Relaxed structures: I-42d ZnSiAs2(110) on Fd-3m Si(110)

1 cell of ZnSiAs2(110) on 2 of Si(110), with [1-1-1] along [1-1-2]; the film is strained by −0.4% and −2.9% in the plane and +0.7% along its normal. The learned potential PET-MAD placed the film on the substrate, for up to three pairs of terminations. DFT then relaxed up to 6 Å on each side of the interface, with the rest of the substrate held and the rest of the film rigid, and the same atoms of each slab alone.

The interface (24 As, 4 H, 60 Si and 12 Zn atoms), relaxed in r2SCAN+rVV10:
100
Lattice="3.8403 5.431 0 -3.8403 5.431 0 0 0 60.48" pbc="T T F"
H 0.008 2.223 6.977
H -1.909 4.58 6.977
H 1.932 4.58 6.977
H 0.008 7.654 6.977
Si 0.008 1.355 8.194
Si -1.913 5.451 8.193
Si 1.927 5.451 8.193
Si 0.008 6.786 8.194
Si 0.006 2.723 10.093
Si -1.913 4.077 10.092
Si 1.927 4.077 10.092
Si 0.006 8.154 10.093
Si 0.004 1.359 12.006
Si -1.918 5.435 12.007
Si 1.922 5.435 12.007
Si 0.004 6.79 12.006
Si 0 2.716 13.921
Si -1.92 4.073 13.921
Si 1.92 4.073 13.921
Si 0 8.146 13.921
Si 0 1.358 15.841
Si -1.92 5.431 15.841
Si 1.92 5.431 15.841
Si 0 6.789 15.841
Si 0 2.716 17.761
Si -1.92 4.073 17.761
Si 1.92 4.073 17.761
Si 0 8.146 17.761
Si 0 1.358 19.681
Si -1.92 5.431 19.681
Si 1.92 5.431 19.681
Si 0 6.789 19.681
Si 0 2.716 21.601
Si -1.92 4.073 21.601
Si 1.92 4.073 21.601
Si 0 8.146 21.601
Si 0 1.358 23.521
Si -1.92 5.431 23.521
Si 1.92 5.431 23.521
Si 0 6.789 23.521
Si -0.001 2.711 25.446
Si 1.918 4.071 25.437
Si -0.004 8.149 25.425
Si -1.923 4.071 25.452
Si 1.895 5.436 27.349
Si -0.003 6.806 27.337
Si -0.007 1.339 27.364
Si -1.905 5.434 27.381
Si 1.948 4.035 29.227
Si 0.01 2.692 29.296
Si -1.964 4.002 29.262
Si -0.026 8.093 29.278
Si -0.059 1.256 31.173
As 1.929 5.289 31.222
Zn 0.04 6.762 31.19
As -1.937 5.328 31.271
As -0.031 2.544 33.152
Si -1.929 3.903 33.199
Zn 1.919 3.955 33.227
As 0.019 7.974 33.286
As -1.887 5.262 35.127
Zn -0.01 1.232 35.203
Si -0.005 6.645 35.213
As 1.873 5.266 35.264
As -0.053 7.977 37.144
As 0.032 2.556 37.246
Zn -1.934 3.939 37.19
Si 1.912 3.935 37.196
As 1.954 5.272 39.133
Si -0.005 1.218 39.183
As -1.971 5.261 39.234
Zn -0.012 6.652 39.188
As -0.053 2.546 41.125
Si -1.928 3.935 41.177
Zn 1.906 3.939 41.171
As 0.032 7.987 41.226
As -1.886 5.272 43.113
Zn -0.012 1.221 43.168
As 1.869 5.261 43.215
Si -0.005 6.649 43.163
As -0.053 7.977 45.106
As 0.032 2.556 45.207
Zn -1.934 3.939 45.152
Si 1.912 3.935 45.157
Si -0.005 1.218 47.144
As 1.954 5.272 47.094
Zn -0.012 6.652 47.149
As -1.971 5.261 47.195
As -0.051 2.548 49.112
Si -1.944 3.926 49.12
Zn 1.931 3.927 49.106
As 0.034 7.945 49.184
As -1.909 5.285 51.037
As 1.933 5.245 51.174
Si 0.022 6.608 51.155
Zn 0.017 1.327 51.27
Si 1.78 3.462 52.675
Zn -1.875 3.565 52.689
As -0.091 7.773 53.202
As 0.018 2.393 53.54

The strained slab of I-42d ZnSiAs2(110) alone (24 As, 12 Si and 12 Zn atoms), relaxed in r2SCAN+rVV10:
48
Lattice="3.8403 5.431 0 -3.8403 5.431 0 0 0 35.84" pbc="T T F"
As 1.937 5.106 6.524
As -2.035 5.039 6.896
Si -0.159 0.743 7.431
Zn 0.032 6.245 7.402
Zn 1.95 4.047 8.809
As 0.014 2.542 8.901
Si -1.911 3.885 8.937
As 0.008 7.983 9.048
As -1.889 5.218 10.894
Zn 0.009 1.206 10.971
As 1.861 5.255 10.976
Si -0.032 6.633 10.971
Zn -1.937 3.931 12.939
Si 1.909 3.926 12.944
As -0.055 7.969 12.893
As 0.029 2.548 12.994
Si -0.008 1.21 14.931
As 1.951 5.264 14.881
Zn -0.015 6.644 14.936
As -1.974 5.252 14.982
As -0.056 2.538 16.873
Si -1.931 3.926 16.925
Zn 1.903 3.931 16.92
As 0.029 7.979 16.975
Zn -0.015 1.213 18.917
As -1.889 5.264 18.862
Si -0.008 6.641 18.912
As 1.866 5.253 18.963
Zn -1.937 3.931 20.9
Si 1.909 3.926 20.906
As -0.056 7.969 20.854
As 0.029 2.548 20.956
As 1.951 5.264 22.842
Si -0.008 1.21 22.893
As -1.974 5.252 22.944
Zn -0.015 6.644 22.898
As -0.054 2.54 24.86
Si -1.947 3.918 24.868
Zn 1.928 3.919 24.855
As 0.032 7.937 24.933
As -1.912 5.276 26.786
As 1.931 5.236 26.922
Si 0.019 6.6 26.903
Zn 0.014 1.318 27.018
Si 1.777 3.454 28.423
Zn -1.878 3.557 28.438
As -0.093 7.765 28.951
As 0.015 2.385 29.288
